Relaxed structures from a DFT study of Sb on Ga's site at the intrinsic stacking fault on (111) in GaP (F-43m)

They can include metastable forms, forms that only their symmetry keeps from distorting, and reference structures, such as a clean host or a free molecule. Many lattices were held, and may come from another functional. Learned potentials proposed many of the starting structures, and made any amorphous part.

A periodic cell with the fault and a point defect at one site (95 Ga, 96 P and 1 Sb atoms), relaxed in r2SCAN:
192
Lattice="11.5961 -6.695 0 0 13.3901 0 0 0 25.2799" pbc="T T T"
P 11.594 -6.694 2.349
P 5.794 -3.346 2.344
P 3.862 0.001 2.348
P 7.726 0.002 2.343
P 11.593 -0.001 2.344
P 1.93 3.348 2.349
P 9.663 3.349 2.343
P 3.863 6.694 2.343
P 7.729 6.697 2.343
P 9.664 -3.348 2.351
P 5.792 3.346 2.352
P 1.93 10.048 2.352
Ga 7.726 -4.461 3.13
Ga 1.93 -1.11 3.142
Ga 5.795 -1.115 3.133
Ga 9.658 -1.114 3.129
Ga 0.001 2.23 3.142
Ga 3.858 2.23 3.142
Ga 7.731 2.234 3.129
Ga 11.594 2.23 3.13
Ga 1.93 5.58 3.133
Ga 5.798 5.581 3.129
Ga 9.66 5.58 3.134
Ga 3.862 8.924 3.129
P 7.724 -4.458 5.493
P 1.931 -1.108 5.51
P 5.795 -1.114 5.499
P 9.655 -1.111 5.492
P 0.004 2.23 5.51
P 3.859 2.23 5.51
P 7.736 2.237 5.492
P 1.931 5.578 5.499
P 5.804 5.583 5.492
P 9.663 5.581 5.499
P -0.001 8.921 5.493
P 3.863 8.92 5.492
Ga 9.654 -5.572 6.276
Ga 7.727 -2.229 6.288
Ga 11.585 -2.227 6.275
Ga 1.932 1.117 6.329
Ga 5.805 1.123 6.275
Ga 9.662 1.117 6.286
Ga 3.873 4.468 6.275
Ga 7.732 4.466 6.288
Ga 1.932 7.809 6.288
Ga 5.797 7.811 6.285
Ga 0 11.15 6.276
Ga 3.862 11.149 6.275
P 9.645 -5.569 8.637
P 11.577 -2.219 8.635
P 5.818 1.126 8.635
P 9.663 1.117 8.65
P 11.595 4.444 8.637
P 3.883 4.476 8.636
P 5.798 7.812 8.649
P 3.866 11.137 8.635
P 7.727 -2.228 8.654
P 1.934 1.118 8.713
P 7.734 4.466 8.655
P 1.933 7.808 8.655
Ga 9.659 -3.344 9.446
Ga 3.915 -0.028 9.402
Ga 7.735 0.002 9.449
Ga 11.593 0.006 9.448
Ga 9.662 3.344 9.448
Ga 1.932 3.405 9.402
Ga 5.802 3.35 9.445
Ga 3.869 6.7 9.449
Ga 7.726 6.697 9.448
Ga 11.55 6.67 9.405
Ga 1.932 10.039 9.446
Ga 5.8 10.039 9.448
P 4.131 -0.155 11.737
P 1.929 3.65 11.739
P 11.347 6.553 11.745
P 9.665 -3.347 11.828
P 7.774 -0.008 11.826
P 11.585 0.043 11.824
P 5.795 3.347 11.827
P 9.636 3.322 11.825
P 3.878 6.736 11.826
P 7.693 6.686 11.824
P 1.932 10.046 11.827
P 5.829 10.011 11.824
Ga 7.731 -2.23 12.623
Ga 11.553 -2.162 12.635
Sb 1.941 1.12 12.552
Ga 5.876 1.119 12.633
Ga 9.665 1.12 12.632
Ga 11.561 4.399 12.636
Ga 3.904 4.53 12.634
Ga 7.729 4.464 12.624
Ga 1.933 7.813 12.624
Ga 5.801 7.811 12.632
Ga 9.588 7.816 12.636
Ga 3.904 11.088 12.634
P 7.728 -2.23 15.004
P 11.59 -2.222 15.008
P 5.804 1.116 15.007
P 9.661 1.118 15.011
P 3.867 4.472 15.008
P 7.73 4.465 15.004
P 11.59 4.457 15.009
P 1.931 7.811 15.004
P 5.797 7.812 15.011
P 9.653 7.812 15.009
P 3.869 11.152 15.008
P 1.929 1.116 15.202
Ga 5.802 -3.35 15.805
Ga 9.658 -3.343 15.799
Ga 3.895 -0.019 15.828
Ga 7.734 -0.001 15.804
Ga 11.594 0.009 15.805
Ga 9.656 3.345 15.806
Ga 1.93 3.386 15.828
Ga 5.8 3.35 15.798
Ga 3.864 6.702 15.805
Ga 7.723 6.693 15.805
Ga 11.561 6.677 15.829
Ga 1.931 10.039 15.8
P 5.799 -3.347 18.17
P 9.66 -3.346 18.164
P 3.876 -0.008 18.186
P 7.73 -0.002 18.169
P 11.594 0.004 18.17
P 5.795 3.348 18.163
P 9.657 3.348 18.17
P 1.929 3.366 18.186
P 3.861 6.699 18.17
P 7.726 6.693 18.17
P 11.578 6.687 18.187
P 1.93 10.043 18.164
Ga 11.592 -4.461 18.953
Ga 5.806 -1.121 18.972
Ga 9.663 -1.115 18.955
Ga 3.863 2.234 18.953
Ga 7.726 2.23 18.955
Ga 11.592 2.235 18.955
Ga 1.93 5.593 18.972
Ga 5.793 5.58 18.955
Ga 9.649 5.573 18.973
Ga 3.864 8.93 18.955
Ga 7.729 8.926 18.955
Ga 1.93 12.274 18.953
P 11.592 -4.462 21.32
P 5.8 -1.118 21.333
P 9.661 -1.116 21.321
P 3.862 2.232 21.319
P 7.725 2.232 21.321
P 11.592 2.234 21.321
P 1.929 5.586 21.333
P 5.793 5.579 21.32
P 9.654 5.577 21.334
P 3.862 8.929 21.321
P 7.728 8.927 21.321
P 1.929 12.275 21.32
Ga 9.66 -5.578 22.11
Ga 3.861 -2.23 22.11
Ga 7.733 -2.234 22.114
Ga 11.592 -2.231 22.11
Ga 1.929 1.117 22.107
Ga 5.794 1.116 22.11
Ga 9.659 1.117 22.107
Ga 3.861 4.464 22.11
Ga 7.722 4.461 22.115
Ga 11.593 4.464 22.11
Ga 1.929 7.818 22.115
Ga 5.794 7.811 22.107
P 9.661 -5.578 24.475
P 3.861 -2.23 24.475
P 7.73 -2.233 24.478
P 11.593 -2.232 24.475
P 1.929 1.117 24.473
P 5.793 1.117 24.475
P 9.659 1.116 24.472
P 3.861 4.463 24.475
P 7.723 4.462 24.479
P 11.593 4.465 24.475
P 1.929 7.816 24.479
P 5.794 7.812 24.472
Ga 11.593 -6.694 25.263
Ga 5.794 -3.347 25.26
Ga 9.663 -3.348 25.266
Ga 3.861 0.001 25.262
Ga 7.726 0.001 25.259
Ga 11.593 0.001 25.26
Ga 1.929 3.348 25.263
Ga 5.791 3.346 25.267
Ga 9.66 3.348 25.259
Ga 3.861 6.695 25.259
Ga 7.728 6.696 25.259
Ga 1.929 10.047 25.267

A periodic cell with the fault and a point defect at one site (95 Ga, 96 P and 1 Sb atoms), relaxed in r2SCAN:
192
Lattice="11.5961 -6.695 0 0 13.3901 0 0 0 25.2799" pbc="T T T"
P 9.642 -3.363 2.337
P 3.852 -0.009 2.339
P 7.719 -0.009 2.348
P 11.583 -0.038 2.318
P 1.92 3.337 2.339
P 9.643 3.335 2.342
P 3.853 6.686 2.348
P 7.712 6.68 2.342
P 11.582 6.684 2.342
P 1.911 10.028 2.337
P 5.761 10.046 2.318
P 5.775 3.332 2.359
Ga 11.583 -4.47 3.118
Ga 5.782 -1.121 3.13
Ga 9.649 -1.135 3.128
Ga 3.837 2.213 3.147
Ga 7.712 2.221 3.141
Ga 11.575 2.187 3.087
Ga 1.922 5.564 3.13
Ga 5.782 5.565 3.141
Ga 9.647 5.568 3.13
Ga 3.843 8.92 3.128
Ga 7.684 8.927 3.087
Ga 1.922 12.263 3.118
P 11.567 2.165 5.436
P 7.659 8.934 5.436
P 11.572 -4.462 5.483
P 5.778 -1.119 5.497
P 9.643 -1.137 5.496
P 3.816 2.202 5.523
P 7.703 2.222 5.51
P 1.921 5.562 5.497
P 5.777 5.559 5.51
P 9.652 5.572 5.497
P 3.837 8.918 5.496
P 1.922 12.251 5.483
Ga 9.599 7.847 6.181
Ga -0.001 11.083 6.181
Ga 7.705 -2.243 6.283
Ga 11.581 -2.237 6.29
Ga 1.867 1.077 6.3
Ga 5.766 1.108 6.299
Ga 9.635 1.093 6.283
Ga 3.843 4.438 6.299
Ga 7.721 4.457 6.295
Ga 1.91 7.794 6.283
Ga 5.764 7.796 6.283
Ga 3.854 11.147 6.29
P 9.427 -5.339 8.492
P 0.088 10.835 8.491
P 7.673 -2.185 8.652
P 11.593 -2.225 8.66
P 1.825 1.055 8.696
P 5.735 1.131 8.666
P 9.622 1.072 8.651
P 3.847 4.402 8.666
P 7.759 4.481 8.661
P 1.943 7.739 8.652
P 5.739 7.799 8.65
P 3.868 11.154 8.66
Ga 9.683 3.295 9.419
Ga 7.694 6.739 9.419
Ga 9.615 -3.23 9.453
Ga 3.814 -0.015 9.489
Ga 7.664 0.019 9.454
Ga 11.582 -0.001 9.457
Ga 1.893 3.313 9.489
Ga 5.812 3.356 9.459
Ga 3.848 6.629 9.454
Ga 2.009 9.944 9.452
Ga 5.789 10.033 9.457
Sb 11.284 6.516 9.562
P 5.823 -3.329 11.835
P 9.682 -3.326 11.831
P 7.761 0.027 11.831
P 5.825 3.365 11.837
P 9.712 3.388 11.807
P 0.026 6.711 11.835
P 3.902 6.711 11.831
P 7.788 6.72 11.808
P 1.959 10.051 11.831
P 3.897 0.015 11.863
P 1.959 3.37 11.863
P 0.126 0.075 12.139
Ga 3.888 -2.225 12.644
Ga 7.755 -2.206 12.632
Ga 5.836 1.132 12.636
Ga 9.697 1.152 12.62
Ga 0.015 4.483 12.644
Ga 3.896 4.492 12.636
Ga 7.767 4.486 12.611
Ga 1.965 7.822 12.632
Ga 5.845 7.825 12.62
Ga 9.694 -5.544 12.679
Ga 0.043 11.171 12.679
Ga 2.055 1.189 12.77
P 9.677 -5.554 15.045
P 3.885 -2.216 15.021
P 7.751 -2.212 15.009
P 5.828 1.132 15.014
P 9.688 1.135 15.001
P 0.022 4.475 15.021
P 3.893 4.483 15.014
P 7.76 4.482 14.996
P 1.958 7.821 15.009
P 5.825 7.826 15.001
P 0.027 11.159 15.045
P 2 1.156 15.117
Ga 5.821 -3.334 15.799
Ga 9.679 -3.322 15.817
Ga 0.03 0.019 15.799
Ga 3.919 0.008 15.844
Ga 7.759 0.018 15.799
Ga 1.965 3.391 15.844
Ga 5.827 3.366 15.797
Ga 9.68 3.359 15.81
Ga 0.021 6.711 15.799
Ga 3.894 6.712 15.798
Ga 7.747 6.707 15.81
Ga 1.961 10.046 15.817
P 5.815 -3.34 18.165
P 9.677 -3.334 18.177
P 0.014 0.008 18.168
P 3.893 0.002 18.198
P 7.749 0.009 18.165
P 1.948 3.371 18.197
P 5.814 3.357 18.163
P 9.673 3.355 18.172
P 0.015 6.706 18.165
P 3.882 6.706 18.165
P 7.742 6.7 18.172
P 1.951 10.048 18.177
Ga 7.744 -4.458 18.955
Ga 1.945 -1.108 18.957
Ga 5.824 -1.113 18.967
Ga 9.679 -1.103 18.958
Ga 0.012 2.239 18.957
Ga 3.883 2.242 18.96
Ga 7.742 2.238 18.956
Ga 1.948 5.601 18.967
Ga 5.809 5.586 18.956
Ga 9.677 5.587 18.957
Ga 0.011 8.935 18.955
Ga 3.884 8.934 18.958
P 7.735 -4.463 21.321
P 1.934 -1.114 21.319
P 5.809 -1.117 21.328
P 9.669 -1.113 21.321
P 0.003 2.229 21.319
P 3.872 2.234 21.325
P 7.734 2.231 21.32
P 1.939 5.587 21.328
P 5.801 5.58 21.32
P 9.665 5.579 21.322
P 0.004 8.928 21.321
P 3.872 8.928 21.321
Ga 9.665 -5.581 22.107
Ga 3.867 -2.229 22.099
Ga 7.739 -2.232 22.11
Ga 1.936 1.116 22.105
Ga 5.803 1.116 22.111
Ga 9.666 1.117 22.107
Ga 0.005 4.461 22.099
Ga 3.869 4.465 22.11
Ga 7.731 4.462 22.107
Ga 1.938 7.816 22.11
Ga 5.802 7.81 22.107
Ga 0.001 11.158 22.107
P 7.726 -2.237 24.473
P 11.591 -2.247 24.46
P 1.926 1.11 24.47
P 5.794 1.11 24.475
P 9.658 1.109 24.471
P 3.861 4.459 24.475
P 7.719 4.453 24.472
P 11.586 4.456 24.472
P 1.928 7.805 24.473
P 5.792 7.805 24.471
P 9.655 7.802 24.472
P 3.852 11.157 24.46
Ga 11.59 -0.019 25.24
Ga 5.781 10.042 25.24
Ga 9.657 -3.356 25.254
Ga 3.859 -0.005 25.254
Ga 7.725 -0.007 25.262
Ga 1.928 3.34 25.254
Ga 5.787 3.338 25.27
Ga 9.651 3.34 25.258
Ga 3.859 6.69 25.262
Ga 7.721 6.683 25.258
Ga 11.588 6.688 25.256
Ga 1.924 10.037 25.254

A periodic cell with the fault and a point defect at one site (95 Ga, 96 P and 1 Sb atoms), relaxed in r2SCAN:
192
Lattice="11.5961 -6.695 0 0 13.3901 0 0 0 25.2799" pbc="T T T"
P 9.674 -3.357 2.34
P 3.882 -0.012 2.343
P 7.74 -0.008 2.349
P 1.951 3.335 2.338
P 9.683 3.335 2.337
P 5.833 3.353 2.319
P 0.011 6.659 2.32
P 3.875 6.688 2.35
P 7.742 6.688 2.34
P 1.95 10.032 2.343
P 0.012 13.381 2.343
P 5.819 10.029 2.361
Ga 5.812 -1.128 3.142
Ga 9.672 -1.129 3.131
Ga 0.011 2.227 3.119
Ga 3.91 2.234 3.088
Ga 7.751 2.226 3.129
Ga 1.946 5.563 3.13
Ga 5.812 5.575 3.131
Ga 9.672 5.569 3.119
Ga 0.019 8.885 3.089
Ga 3.881 8.918 3.142
Ga 7.757 8.91 3.149
Ga 1.947 12.265 3.131
P 3.935 2.238 5.437
P 0.026 8.859 5.438
P 5.818 -1.137 5.511
P 9.674 -1.134 5.498
P 0.023 2.232 5.484
P 7.757 2.222 5.497
P 1.952 5.558 5.498
P 5.816 5.575 5.498
P 9.672 5.556 5.483
P 3.891 8.917 5.511
P 7.779 8.896 5.525
P 1.942 12.267 5.498
Ga 1.997 1.151 6.182
Ga 11.595 4.388 6.182
Ga 7.752 -2.258 6.3
Ga 5.83 1.101 6.285
Ga 9.684 1.097 6.285
Ga 0.013 4.458 6.291
Ga 3.889 4.451 6.284
Ga 7.74 4.451 6.291
Ga 1.959 7.788 6.285
Ga 5.829 7.802 6.3
Ga 9.728 7.771 6.302
Ga 3.874 11.151 6.296
P 2.169 1.352 8.491
P 11.507 4.138 8.493
P 7.75 -2.296 8.667
P 9.653 1.041 8.654
P 5.858 1.1 8.652
P 0.003 4.465 8.661
P 3.922 4.506 8.654
P 7.728 4.455 8.661
P 9.771 7.745 8.698
P 1.973 7.764 8.652
P 5.861 7.822 8.667
P 3.837 11.172 8.663
Ga 3.902 0.041 9.42
Ga 1.913 9.987 9.42
Ga 9.704 -3.388 9.491
Ga 7.749 -0.07 9.455
Ga 9.587 3.245 9.453
Ga 5.806 3.334 9.459
Ga 1.981 3.461 9.453
Ga 0.014 6.689 9.459
Ga 3.931 6.71 9.455
Ga 7.782 6.675 9.491
Ga 5.785 10.047 9.46
Sb 0.312 13.207 9.564
P 3.808 0.019 11.809
P 7.695 0.01 11.832
P 11.57 0.009 11.836
P 9.638 3.35 11.832
P 1.915 3.363 11.831
P 5.774 3.359 11.837
P 3.835 6.716 11.832
P 1.885 10.077 11.809
P 5.771 10.054 11.838
P 9.637 -3.331 11.864
P 7.7 6.703 11.865
P 11.47 6.764 12.141
Ga 7.7 -2.209 12.637
Ga 11.581 -2.219 12.644
Ga 5.751 1.124 12.621
Ga 9.631 1.121 12.633
Ga 3.841 4.483 12.633
Ga 7.708 4.464 12.645
Ga 1.899 7.841 12.622
Ga 5.76 7.82 12.637
Ga 3.829 11.175 12.612
Ga 1.901 1.144 12.68
Ga 11.553 4.47 12.681
Ga 9.541 7.878 12.772
P 7.704 -2.217 15.015
P 11.575 -2.225 15.021
P 1.921 1.136 15.046
P 5.772 1.125 15.002
P 9.639 1.121 15.01
P 3.847 4.478 15.01
P 7.712 4.473 15.022
P 11.57 4.459 15.046
P 1.909 7.824 15.003
P 5.77 7.822 15.015
P 3.837 11.171 14.997
P 9.598 7.846 15.119
Ga 9.633 -3.309 15.845
Ga 3.85 0.006 15.811
Ga 7.704 0.013 15.8
Ga 11.576 0.01 15.8
Ga 9.637 3.346 15.818
Ga 1.919 3.368 15.818
Ga 5.777 3.355 15.8
Ga 3.839 6.708 15.799
Ga 7.679 6.698 15.845
Ga 11.568 6.709 15.801
Ga 1.917 10.048 15.811
Ga 5.77 10.056 15.798
P 9.649 -3.326 18.198
P 3.855 0.002 18.173
P 7.715 0.009 18.166
P 11.582 0.009 18.167
P 1.92 3.359 18.178
P 5.782 3.352 18.166
P 9.646 3.35 18.179
P 3.849 6.702 18.166
P 7.704 6.694 18.199
P 11.583 6.701 18.17
P 1.924 10.048 18.173
P 5.783 10.05 18.164
Ga 11.585 -4.458 18.957
Ga 5.788 -1.112 18.957
Ga 9.649 -1.097 18.968
Ga 3.853 2.235 18.956
Ga 7.714 2.236 18.959
Ga 11.586 2.238 18.956
Ga 1.919 5.59 18.959
Ga 5.773 5.579 18.968
Ga 9.653 5.584 18.957
Ga 3.856 8.931 18.957
Ga 7.714 8.935 18.961
Ga 1.92 12.28 18.958
P 7.723 -4.46 21.326
P 11.593 -4.464 21.32
P 1.931 -1.116 21.323
P 5.795 -1.115 21.321
P 9.657 -1.108 21.329
P 3.861 2.233 21.322
P 7.724 2.234 21.322
P 11.592 2.234 21.322
P 1.926 5.583 21.322
P 5.787 5.579 21.329
P 9.662 5.582 21.32
P 3.862 8.927 21.321
Ga 9.659 -5.578 22.106
Ga 3.865 -2.232 22.109
Ga 7.727 -2.229 22.111
Ga 11.591 -2.233 22.101
Ga 1.931 1.115 22.108
Ga 5.794 1.116 22.108
Ga 9.659 1.122 22.111
Ga 3.857 4.463 22.111
Ga 7.729 4.467 22.1
Ga 11.595 4.464 22.108
Ga 1.93 7.813 22.109
Ga 5.793 7.812 22.112
P 9.667 -5.583 24.471
P 7.733 -2.234 24.476
P 1.939 1.109 24.473
P 5.802 1.113 24.472
P 9.666 1.112 24.474
P 0.003 4.451 24.462
P 3.868 4.461 24.474
P 7.742 4.465 24.462
P 1.936 7.807 24.472
P 5.8 7.808 24.476
P 0.008 11.154 24.473
P 3.875 11.151 24.474
Ga 5.813 3.35 25.241
Ga 0.004 6.679 25.242
Ga 9.666 -3.352 25.255
Ga 3.873 -0.009 25.259
Ga 7.735 -0.003 25.262
Ga 1.938 3.341 25.256
Ga 9.67 3.344 25.255
Ga 3.869 6.691 25.263
Ga 7.735 6.693 25.255
Ga 1.943 10.038 25.259
Ga 5.807 10.036 25.271
Ga 0.006 13.385 25.257

A periodic cell with the fault and a point defect at one site (95 Ga, 96 P and 1 Sb atoms), relaxed in r2SCAN:
192
Lattice="11.5961 -6.695 0 0 13.3901 0 0 0 25.2799" pbc="T T T"
P 5.784 -3.339 2.326
P 9.664 -3.349 2.339
P 0.001 0 2.347
P 3.866 0.001 2.339
P 7.733 -0.001 2.346
P 1.935 3.346 2.339
P 9.666 3.347 2.339
P 5.813 3.355 2.329
P 0.002 6.678 2.328
P 3.867 6.695 2.346
P 7.733 6.696 2.339
P 1.932 10.042 2.339
Ga 7.714 -4.453 3.1
Ga 1.936 -1.117 3.13
Ga 5.797 -1.113 3.13
Ga 9.664 -1.121 3.13
Ga 0.002 2.233 3.131
Ga 3.883 2.241 3.104
Ga 7.736 2.232 3.13
Ga 1.936 5.575 3.13
Ga 5.803 5.581 3.13
Ga 9.664 5.578 3.131
Ga 0.001 8.906 3.102
Ga 3.863 8.928 3.13
P 7.703 -4.448 5.456
P 1.936 -1.118 5.499
P 5.796 -1.113 5.498
P 9.664 -1.121 5.498
P 0.001 2.232 5.5
P 3.892 2.246 5.461
P 7.737 2.232 5.498
P 1.935 5.574 5.498
P 5.803 5.581 5.498
P 9.664 5.578 5.501
P 0.001 8.895 5.459
P 3.862 8.927 5.498
Ga 9.627 -5.558 6.229
Ga 1.968 1.134 6.233
Ga 0.003 11.116 6.231
Ga 3.869 -2.233 6.292
Ga 7.728 -2.23 6.285
Ga 5.803 1.118 6.285
Ga 9.665 1.11 6.286
Ga 0.002 4.464 6.292
Ga 3.871 4.465 6.286
Ga 7.732 4.462 6.293
Ga 1.934 7.805 6.285
Ga 5.795 7.813 6.285
P 9.42 -5.435 8.56
P 2.16 1.241 8.571
P 0.008 10.885 8.566
P 3.866 -2.232 8.661
P 7.702 -2.204 8.652
P 5.833 1.128 8.653
P 9.657 1.078 8.653
P 0.002 4.458 8.661
P 3.894 4.484 8.653
P 7.738 4.465 8.662
P 1.941 7.771 8.653
P 5.761 7.82 8.653
Sb 11.587 6.694 9.442
Ga 5.798 -3.348 9.455
Ga 9.627 -3.286 9.458
Ga 3.936 -0.001 9.461
Ga 7.73 0.001 9.453
Ga 5.805 3.349 9.456
Ga 9.635 3.287 9.458
Ga 1.969 3.402 9.46
Ga 0.002 6.69 9.456
Ga 3.865 6.691 9.453
Ga 7.662 6.697 9.458
Ga 1.971 9.979 9.46
P 5.802 -3.349 11.835
P 9.663 -3.346 11.835
P 3.874 -0.001 11.837
P 7.734 -0.001 11.832
P 1.939 3.349 11.837
P 5.801 3.346 11.835
P 9.666 3.343 11.835
P 0.003 6.694 11.835
P 3.869 6.693 11.832
P 7.73 6.695 11.835
P 1.938 10.036 11.836
P 0.008 -0.001 12.108
Ga 3.87 -2.235 12.636
Ga 7.732 -2.229 12.634
Ga 5.807 1.114 12.635
Ga 9.664 1.111 12.634
Ga 0.002 4.463 12.635
Ga 3.87 4.466 12.635
Ga 7.733 4.461 12.634
Ga 1.939 7.805 12.635
Ga 5.797 7.809 12.634
Ga 9.632 -5.561 12.679
Ga 1.975 1.136 12.683
Ga 0.004 11.115 12.681
P 9.648 -5.57 15.045
P 3.866 -2.232 15.013
P 7.732 -2.231 15.011
P 1.958 1.126 15.048
P 5.806 1.116 15.011
P 9.667 1.11 15.011
P 0.004 4.458 15.013
P 3.873 4.464 15.011
P 7.738 4.463 15.012
P 1.937 7.805 15.011
P 5.798 7.811 15.01
P 0.004 11.133 15.046
Ga 5.8 -3.348 15.801
Ga 9.662 -3.338 15.817
Ga 0.004 -0.002 15.784
Ga 3.883 -0.003 15.818
Ga 7.735 -0.002 15.801
Ga 5.805 3.347 15.801
Ga 9.661 3.335 15.817
Ga 1.943 3.358 15.818
Ga 0.004 6.69 15.801
Ga 3.87 6.693 15.801
Ga 7.722 6.693 15.816
Ga 1.944 10.03 15.817
P 5.802 -3.35 18.166
P 9.666 -3.344 18.176
P 0.003 -0.002 18.156
P 3.874 -0.004 18.177
P 7.734 -0.002 18.166
P 5.8 3.345 18.166
P 9.662 3.342 18.176
P 1.936 3.352 18.177
P 0.003 6.693 18.166
P 3.868 6.693 18.166
P 7.729 6.69 18.176
P 1.94 10.037 18.177
Ga 7.733 -4.465 18.955
Ga 1.933 -1.116 18.951
Ga 5.805 -1.12 18.958
Ga 9.666 -1.113 18.958
Ga 0.003 2.227 18.951
Ga 3.869 2.23 18.956
Ga 7.73 2.228 18.958
Ga 1.936 5.582 18.959
Ga 5.797 5.575 18.958
Ga 9.669 5.579 18.951
Ga 0.003 8.924 18.956
Ga 3.872 8.922 18.958
P 7.733 -4.465 21.321
P 1.933 -1.116 21.315
P 5.803 -1.118 21.321
P 9.666 -1.115 21.321
P 0.003 2.228 21.315
P 3.868 2.23 21.321
P 7.731 2.228 21.321
P 1.936 5.58 21.321
P 5.799 5.577 21.321
P 9.668 5.578 21.315
P 0.002 8.925 21.321
P 3.87 8.924 21.321
Ga 9.667 -5.581 22.105
Ga 3.866 -2.232 22.099
Ga 7.735 -2.233 22.108
Ga 1.935 1.114 22.105
Ga 5.8 1.113 22.108
Ga 9.665 1.115 22.108
Ga 0.003 4.459 22.099
Ga 3.867 4.462 22.108
Ga 7.735 4.463 22.099
Ga 1.936 7.811 22.108
Ga 5.801 7.808 22.107
Ga 0.002 11.157 22.105
P 9.666 -5.581 24.47
P 3.863 -2.23 24.461
P 7.733 -2.232 24.471
P 1.934 1.115 24.47
P 5.801 1.114 24.472
P 9.665 1.115 24.472
P 0.002 4.458 24.462
P 3.867 4.463 24.472
P 7.737 4.465 24.462
P 1.935 7.81 24.472
P 5.8 7.81 24.471
P 0.002 11.158 24.47
Ga 5.793 -3.344 25.246
Ga 5.806 3.35 25.248
Ga 0.002 6.687 25.247
Ga 9.667 -3.349 25.255
Ga 0.002 -0.001 25.26
Ga 3.867 -0.002 25.255
Ga 7.733 -0.001 25.26
Ga 1.934 3.346 25.255
Ga 9.665 3.348 25.255
Ga 3.868 6.694 25.26
Ga 7.734 6.693 25.255
Ga 1.935 10.043 25.255
